Relaxed surfaces of TiSSe (Imma)

Miller indices refer to the conventional cell with roughly a = 7.2 Å, b = 7.0 Å, c = 9.9 Å. A slab's termination, or an adsorbate's site, needn't be the most stable one. Unless it was free, the lattice is the bulk crystal's, which may come from another functional.

A (110) slab (12 S, 12 Se and 12 Ti atoms), relaxed in r2SCAN:
36
Lattice="7.0885 0 0 0.0952 7.0878 0 0 0 27.4849" pbc="T T F"
Se 5.513 1.993 7.076
Se 1.975 5.401 7.335
S 5.503 5.312 7.405
S 1.961 2.073 7.539
Ti 3.867 3.699 7.718
Ti 7.125 3.725 7.686
Se 3.819 0.126 9.915
Ti 1.974 1.915 9.856
Ti 2.014 5.594 9.932
S 0.279 0.172 10.02
S 3.672 3.671 9.995
Se 0.177 3.715 10.105
S 2.007 1.862 12.4
Ti 0.194 0.212 12.537
Ti 3.694 0.231 12.471
Se 5.553 2.029 12.451
Se 2.108 5.442 12.468
S 5.646 5.622 12.574
S 0.157 0.207 14.911
Ti 5.64 5.584 14.948
Se 3.75 0.251 15.034
Ti 5.573 2.085 15.014
Se 0.384 3.741 15.017
S 3.965 3.794 15.085
Se 2.137 5.649 17.379
S 2.135 2.153 17.49
S 5.679 5.5 17.465
Se 5.677 1.96 17.57
Ti 0.234 3.838 17.552
Ti 3.913 3.828 17.629
Ti 2.103 1.959 19.766
Ti 2.129 5.79 19.799
S 3.755 3.843 19.946
S 0.469 0.345 20.08
Se 0.427 3.873 20.15
Se 3.787 0.291 20.408

A (001) slab (12 S, 12 Se and 12 Ti atoms), relaxed in r2SCAN with the first 12 atoms held:
36
Lattice="7.0322 0 0 0 7.2381 0 0 0 27.2784" pbc="T T F"
Se 0.044 3.619 12.329
Se 3.472 3.619 12.329
Ti 5.274 1.81 12.395
Ti 5.274 5.429 12.395
Se 0.044 0 12.461
Se 3.472 0 12.461
S 5.274 1.935 14.819
S 5.274 5.303 14.819
S 1.758 1.935 14.95
Ti 0 3.619 14.884
Ti 3.516 3.619 14.884
S 1.758 5.303 14.95
Se 0.041 3.619 7.243
Se 3.475 3.619 7.243
Se 0.064 0 7.346
Se 3.452 0 7.346
Ti 1.758 1.947 7.706
Ti 1.758 5.291 7.706
Ti 3.581 0 9.891
Ti 6.968 0 9.891
S 5.274 1.698 9.946
S 5.274 5.54 9.946
S 1.758 1.691 9.974
S 1.758 5.547 9.974
Se 3.548 0 17.167
Se 7.001 0 17.167
Ti 1.758 1.872 17.415
Ti 1.758 5.366 17.415
Se 3.579 3.619 17.451
Se 6.969 3.619 17.451
Ti 3.669 0 19.58
Ti 6.879 0 19.58
S 1.758 1.603 19.782
S 1.758 5.635 19.782
S 5.274 1.609 20.011
S 5.274 5.629 20.011

A (101) slab (16 S, 16 Se and 16 Ti atoms), relaxed in r2SCAN with the first 16 atoms held:
48
Lattice="7.0322 0 0 0 12.3099 0 0 0 26.4094" pbc="T T F"
Ti 1.758 2.848 11.78
Ti 5.274 9.003 11.78
Se 3.56 1.731 13.205
Se 6.988 1.731 13.205
Se 0.044 7.886 13.205
Se 3.472 7.886 13.205
S 1.758 4.735 13.307
S 5.274 10.89 13.307
S 5.274 4.841 13.384
S 1.758 10.996 13.384
Ti 1.758 0.721 14.707
Ti 0 3.798 14.707
Ti 3.516 3.798 14.707
Ti 5.274 6.875 14.707
Ti 0 9.953 14.707
Ti 3.516 9.953 14.707
Se 3.639 6.071 7.344
Se 3.393 12.226 7.344
S 5.402 2.951 7.389
S 1.63 9.106 7.389
S 1.794 3.181 7.492
S 5.239 9.336 7.492
Ti 3.745 1.961 8.601
Ti 3.287 8.116 8.601
Ti 0.052 2.414 8.905
Ti 6.98 8.569 8.905
Ti 2.198 5.013 8.951
Ti 4.834 11.168 8.951
S 5.355 0.95 9.999
S 1.677 7.105 9.999
S 1.655 1.157 10.145
S 5.378 7.312 10.145
Se 3.711 3.956 10.45
Se 0.086 4.292 10.365
Se 3.321 10.111 10.45
Se 6.946 10.447 10.365
S 1.757 2.755 16.034
S 5.276 8.91 16.034
S 5.265 2.806 16.118
S 1.767 8.961 16.118
Se 0.069 5.885 16.249
Se 3.431 5.889 16.23
Se 3.602 12.044 16.23
Se 6.963 12.04 16.249
Ti 5.262 4.75 17.402
Ti 1.771 10.905 17.402
Se 5.221 4.635 19.614
Se 1.812 10.79 19.614

A (211) slab (16 S, 16 Se and 16 Ti atoms), relaxed in r2SCAN with the first 16 atoms held:
48
Lattice="7.0885 0 0 3.5051 11.6752 0 0 0 26.8629" pbc="T T F"
S 7.234 11.67 11.818
Se 2.024 5.781 11.905
Se 3.683 11.533 11.946
S 5.61 5.794 12.031
Ti 7.296 4.173 12.71
S 1.893 2.553 13.389
Se 5.479 2.566 13.515
Se 7.325 8.488 13.474
S 3.774 8.351 13.602
Ti 7.343 0.977 14.241
Ti 5.552 6.815 14.241
Ti 9.096 6.815 14.241
S 7.329 5.278 14.88
Se 3.778 5.141 15.008
Se 5.624 11.064 14.967
S 9.211 11.077 15.093
Se 3.499 3.331 6.568
Se 3.645 9.383 7.14
S 7.181 9.407 7.517
Ti 3.631 2.016 8.363
Ti 5.257 8.017 8.352
Ti 9.096 8.051 8.375
S 3.635 6.45 8.727
Se 5.547 0.539 8.792
Se 7.196 6.328 8.825
S 1.954 0.517 8.939
Ti 7.19 10.582 9.558
Se 3.742 3.266 10.447
S 8.887 9.028 10.441
S 7.276 3.085 10.553
Se 5.403 9.03 10.556
Ti 1.884 1.534 11.232
Ti 5.437 1.523 11.19
Ti 7.244 7.293 11.167
Ti 3.686 9.425 15.816
S 5.49 7.877 16.43
Se 7.558 2.079 16.535
S 3.943 1.967 16.633
Se 9.108 7.805 16.69
Ti 2.119 0.304 17.128
Ti 3.944 6.177 17.183
Ti 5.571 0.435 17.545
Se 6.047 5.062 17.932
S 3.889 10.599 17.989
Se 7.339 10.579 18.215
Ti 4.505 3.346 18.417
S 2.734 4.774 18.601
S 5.61 1.715 19.524

A (001) slab (24 S, 24 Se and 24 Ti atoms), relaxed in r2SCAN:
72
Lattice="7.2381 0 0 0 14.0644 0 0 0 29.7685" pbc="T T F"
Se 3.619 3.577 7.207
Se 0 3.546 7.336
Se 0 6.981 7.31
Se 3.619 7.034 7.353
Ti 1.952 5.291 7.715
Ti 5.286 5.291 7.715
Ti 0 3.377 9.809
Ti 0 7.219 9.84
S 1.619 12.304 9.753
S 5.619 12.304 9.753
S 1.67 8.894 9.944
S 5.568 8.894 9.944
S 1.676 1.658 9.958
S 5.562 1.658 9.958
S 1.65 5.267 9.962
S 5.588 5.267 9.962
Ti 0 10.706 10.188
Ti 0 13.878 10.17
Se 3.619 3.568 12.317
Se 3.619 6.989 12.299
Se 3.619 10.603 12.334
Se 3.619 14.003 12.348
Ti 1.823 1.787 12.356
Ti 5.416 1.787 12.356
Se 0 3.539 12.431
Se 0 7.008 12.408
Ti 1.849 8.766 12.402
Ti 5.389 8.766 12.402
Se 0 10.594 12.596
Se 0 14.024 12.593
Ti 3.619 0.047 14.849
S 1.934 1.767 14.814
S 5.305 1.767 14.814
S 1.938 8.782 14.799
S 5.3 8.782 14.799
Ti 3.619 3.516 14.884
Ti 3.619 6.985 14.92
Ti 3.619 10.548 14.884
S 1.934 5.265 14.954
S 5.305 5.265 14.954
S 1.938 12.314 14.969
S 5.3 12.314 14.969
Se 0 7.073 17.176
Se 0 10.503 17.173
Se 0 3.494 17.337
Se 0 0.024 17.361
Ti 1.823 5.245 17.412
Ti 5.416 5.245 17.412
Se 3.619 7.094 17.421
Se 3.619 10.494 17.434
Ti 1.849 12.331 17.367
Ti 5.389 12.331 17.367
Se 3.619 0.044 17.47
Se 3.619 3.464 17.451
Ti 0 7.218 19.598
Ti 0 10.391 19.58
S 1.65 1.765 19.806
S 5.588 1.765 19.806
S 1.676 5.375 19.811
S 5.562 5.375 19.811
S 1.67 12.203 19.824
S 5.568 12.203 19.824
Ti 0 13.878 19.928
Ti 0 3.655 19.959
S 1.619 8.792 20.015
S 5.619 8.792 20.015
Ti 1.952 1.741 22.054
Ti 5.286 1.741 22.054
Se 0 3.486 22.432
Se 3.619 14.063 22.415
Se 0 0.051 22.458
Se 3.619 3.455 22.562
